Relaxed structures from a DFT study of HF adsorbed on bare Ni(111)

They can include metastable forms and reference structures, such as a clean host or a free molecule. Learned potentials proposed many of the starting structures, and made any amorphous part.

A slab (FHNi64, net moment 50.3 μB), relaxed in r2SCAN+rVV10 with the first 32 atoms held:
66
Lattice="9.8011 0 0 -4.9006 8.488 0 0 0 23" pbc="T T F"
Ni 0 1.415 5
Ni 2.45 1.415 5
Ni 4.901 1.415 5
Ni 7.351 1.415 5
Ni -1.225 3.537 5
Ni 1.225 3.537 5
Ni 3.675 3.537 5
Ni 6.126 3.537 5
Ni -2.45 5.659 5
Ni 0 5.659 5
Ni 2.45 5.659 5
Ni 4.901 5.659 5
Ni -3.675 7.781 5
Ni -1.225 7.781 5
Ni 1.225 7.781 5
Ni 3.675 7.781 5
Ni 1.225 0.707 7.001
Ni 3.675 0.707 7.001
Ni 6.126 0.707 7.001
Ni 8.576 0.707 7.001
Ni 0 2.829 7.001
Ni 2.45 2.829 7.001
Ni 4.901 2.829 7.001
Ni 7.351 2.829 7.001
Ni -1.225 4.951 7.001
Ni 1.225 4.951 7.001
Ni 3.675 4.951 7.001
Ni 6.126 4.951 7.001
Ni -2.45 7.073 7.001
Ni 0 7.073 7.001
Ni 2.45 7.073 7.001
Ni 4.901 7.073 7.001
Ni -1.213 2.114 8.99
Ni 1.238 2.114 8.992
Ni 3.688 2.115 8.992
Ni 6.14 2.114 8.985
Ni -2.438 4.24 9.002
Ni 0.012 4.237 8.993
Ni 2.464 4.236 8.992
Ni 4.915 4.237 8.987
Ni -3.66 6.356 9.001
Ni -1.216 6.356 9.005
Ni 1.239 6.359 8.991
Ni 3.688 6.359 8.985
Ni -4.888 8.48 8.99
Ni -2.437 8.479 8.993
Ni 0.014 8.481 8.991
Ni 2.464 8.481 8.992
Ni 0.02 1.403 10.977
Ni 2.471 1.405 10.978
Ni 4.922 1.405 10.977
Ni 7.37 1.404 10.975
Ni -1.201 3.517 10.974
Ni 1.248 3.524 10.978
Ni 3.697 3.527 10.981
Ni 6.136 3.517 10.963
Ni -2.426 5.649 11.032
Ni 0.031 5.647 10.975
Ni 2.472 5.647 10.977
Ni 4.909 5.642 10.962
Ni -3.66 7.776 10.974
Ni -1.2 7.779 10.974
Ni 1.247 7.77 10.977
Ni 3.696 7.768 10.975
H 6.353 5.105 13.207
F -2.638 5.533 13.403

A slab (FHNi64, net moment 50.3 μB), relaxed in r2SCAN+rVV10 with the first 32 atoms held:
66
Lattice="9.8011 0 0 -4.9006 8.488 0 0 0 23" pbc="T T F"
Ni 0 1.415 5
Ni 2.45 1.415 5
Ni 4.901 1.415 5
Ni 7.351 1.415 5
Ni -1.225 3.537 5
Ni 1.225 3.537 5
Ni 3.675 3.537 5
Ni 6.126 3.537 5
Ni -2.45 5.659 5
Ni 0 5.659 5
Ni 2.45 5.659 5
Ni 4.901 5.659 5
Ni -3.675 7.781 5
Ni -1.225 7.781 5
Ni 1.225 7.781 5
Ni 3.675 7.781 5
Ni 1.225 0.707 7.001
Ni 3.675 0.707 7.001
Ni 6.126 0.707 7.001
Ni 8.576 0.707 7.001
Ni 0 2.829 7.001
Ni 2.45 2.829 7.001
Ni 4.901 2.829 7.001
Ni 7.351 2.829 7.001
Ni -1.225 4.951 7.001
Ni 1.225 4.951 7.001
Ni 3.675 4.951 7.001
Ni 6.126 4.951 7.001
Ni -2.45 7.073 7.001
Ni 0 7.073 7.001
Ni 2.45 7.073 7.001
Ni 4.901 7.073 7.001
Ni -1.212 2.114 8.991
Ni 1.238 2.113 8.991
Ni 3.689 2.114 8.992
Ni 6.138 2.114 8.992
Ni -2.437 4.237 8.993
Ni 0.013 4.241 9.005
Ni 2.462 4.237 8.993
Ni 4.913 4.236 8.991
Ni -3.662 6.359 8.99
Ni -1.209 6.357 9.002
Ni 1.235 6.357 9.002
Ni 3.688 6.359 8.989
Ni -4.888 8.479 8.992
Ni -2.439 8.48 8.985
Ni 0.013 8.479 8.987
Ni 2.464 8.479 8.985
Ni 0.02 1.401 10.977
Ni 2.471 1.401 10.977
Ni 4.92 1.4 10.981
Ni 7.37 1.401 10.977
Ni -1.211 3.515 10.974
Ni 1.251 3.515 10.975
Ni 3.697 3.523 10.978
Ni 6.144 3.523 10.978
Ni -2.439 5.647 10.974
Ni 0.02 5.642 11.033
Ni 2.479 5.647 10.974
Ni 4.921 5.647 10.977
Ni -3.655 7.769 10.975
Ni -1.207 7.781 10.963
Ni 1.247 7.781 10.964
Ni 3.694 7.769 10.975
H -0.013 6.793 13.225
F 0.016 5.874 13.405

A slab (FHNi64, net moment 39.7 μB), relaxed in rev-vdW-DF2 with the first 32 atoms held:
66
Lattice="9.8913 0 0 -4.9457 8.5661 0 0 0 23.2116" pbc="T T F"
Ni 0 1.428 5.046
Ni 2.472 1.428 5.046
Ni 4.946 1.428 5.046
Ni 7.419 1.428 5.046
Ni -1.236 3.57 5.046
Ni 1.236 3.57 5.046
Ni 3.709 3.57 5.046
Ni 6.182 3.57 5.046
Ni -2.473 5.711 5.046
Ni 0 5.711 5.046
Ni 2.473 5.711 5.046
Ni 4.946 5.711 5.046
Ni -3.709 7.853 5.046
Ni -1.236 7.853 5.046
Ni 1.236 7.853 5.046
Ni 3.709 7.853 5.046
Ni 1.236 0.714 7.065
Ni 3.709 0.714 7.065
Ni 6.182 0.714 7.065
Ni 8.655 0.714 7.065
Ni 0 2.855 7.065
Ni 2.472 2.855 7.065
Ni 4.946 2.855 7.065
Ni 7.419 2.855 7.065
Ni -1.236 4.997 7.065
Ni 1.236 4.997 7.065
Ni 3.709 4.997 7.065
Ni 6.182 4.997 7.065
Ni -2.473 7.138 7.065
Ni 0 7.138 7.065
Ni 2.473 7.138 7.065
Ni 4.946 7.138 7.065
Ni -1.233 2.138 9.077
Ni 1.24 2.139 9.08
Ni 3.713 2.139 9.079
Ni 6.185 2.139 9.08
Ni -2.47 4.28 9.078
Ni 0.004 4.281 9.078
Ni 2.476 4.281 9.08
Ni 4.949 4.281 9.08
Ni -3.707 6.423 9.077
Ni -1.233 6.422 9.078
Ni 1.24 6.423 9.078
Ni 3.713 6.422 9.079
Ni -4.942 8.564 9.079
Ni -2.469 8.563 9.08
Ni 0.003 8.564 9.08
Ni 2.476 8.564 9.08
Ni 0.002 1.426 11.076
Ni 2.476 1.426 11.076
Ni 4.948 1.426 11.076
Ni 7.422 1.426 11.076
Ni -1.234 3.567 11.073
Ni 1.238 3.568 11.078
Ni 3.712 3.567 11.076
Ni 6.186 3.568 11.079
Ni -2.47 5.708 11.072
Ni 0.002 5.709 11.074
Ni 2.475 5.709 11.076
Ni 4.949 5.709 11.076
Ni -3.706 7.85 11.076
Ni -1.234 7.849 11.078
Ni 1.239 7.85 11.076
Ni 3.712 7.85 11.076
H -1.24 4.982 13.189
F -1.205 5.01 14.138

A slab (FHNi64, net moment 39.7 μB), relaxed in vdW-DF2 with the first 32 atoms held:
66
Lattice="10.2343 0 0 -5.1172 8.8632 0 0 0 24.0166" pbc="T T F"
Ni 0 1.478 5.221
Ni 2.558 1.478 5.221
Ni 5.118 1.478 5.221
Ni 7.676 1.478 5.221
Ni -1.279 3.693 5.221
Ni 1.279 3.693 5.221
Ni 3.837 3.693 5.221
Ni 6.397 3.693 5.221
Ni -2.558 5.909 5.221
Ni 0 5.909 5.221
Ni 2.558 5.909 5.221
Ni 5.118 5.909 5.221
Ni -3.837 8.125 5.221
Ni -1.279 8.125 5.221
Ni 1.279 8.125 5.221
Ni 3.837 8.125 5.221
Ni 1.279 0.738 7.31
Ni 3.837 0.738 7.31
Ni 6.397 0.738 7.31
Ni 8.955 0.738 7.31
Ni 0 2.954 7.31
Ni 2.558 2.954 7.31
Ni 5.118 2.954 7.31
Ni 7.676 2.954 7.31
Ni -1.279 5.17 7.31
Ni 1.279 5.17 7.31
Ni 3.837 5.17 7.31
Ni 6.397 5.17 7.31
Ni -2.558 7.386 7.31
Ni 0 7.386 7.31
Ni 2.558 7.386 7.31
Ni 5.118 7.386 7.31
Ni -0.001 0 9.394
Ni 2.558 0 9.394
Ni 5.116 0 9.394
Ni 7.675 0 9.394
Ni 1.279 2.216 9.394
Ni 3.837 2.216 9.393
Ni 6.396 2.216 9.394
Ni 8.954 2.215 9.391
Ni -2.559 4.431 9.392
Ni 0 4.431 9.392
Ni 2.558 4.431 9.394
Ni 5.117 4.431 9.393
Ni -1.28 6.647 9.392
Ni 1.279 6.648 9.391
Ni 3.837 6.647 9.394
Ni 6.395 6.648 9.391
Ni -0.004 1.479 11.461
Ni 2.555 1.479 11.461
Ni 5.114 1.479 11.461
Ni 7.673 1.479 11.461
Ni -1.283 3.695 11.458
Ni 1.275 3.695 11.462
Ni 3.835 3.695 11.461
Ni 6.394 3.695 11.463
Ni -2.561 5.91 11.458
Ni -0.004 5.91 11.458
Ni 2.555 5.91 11.461
Ni 5.115 5.91 11.461
Ni -3.841 8.125 11.461
Ni -1.282 8.125 11.462
Ni 1.276 8.126 11.461
Ni 3.835 8.126 11.461
H -1.251 5.162 13.748
F -1.217 5.184 14.692
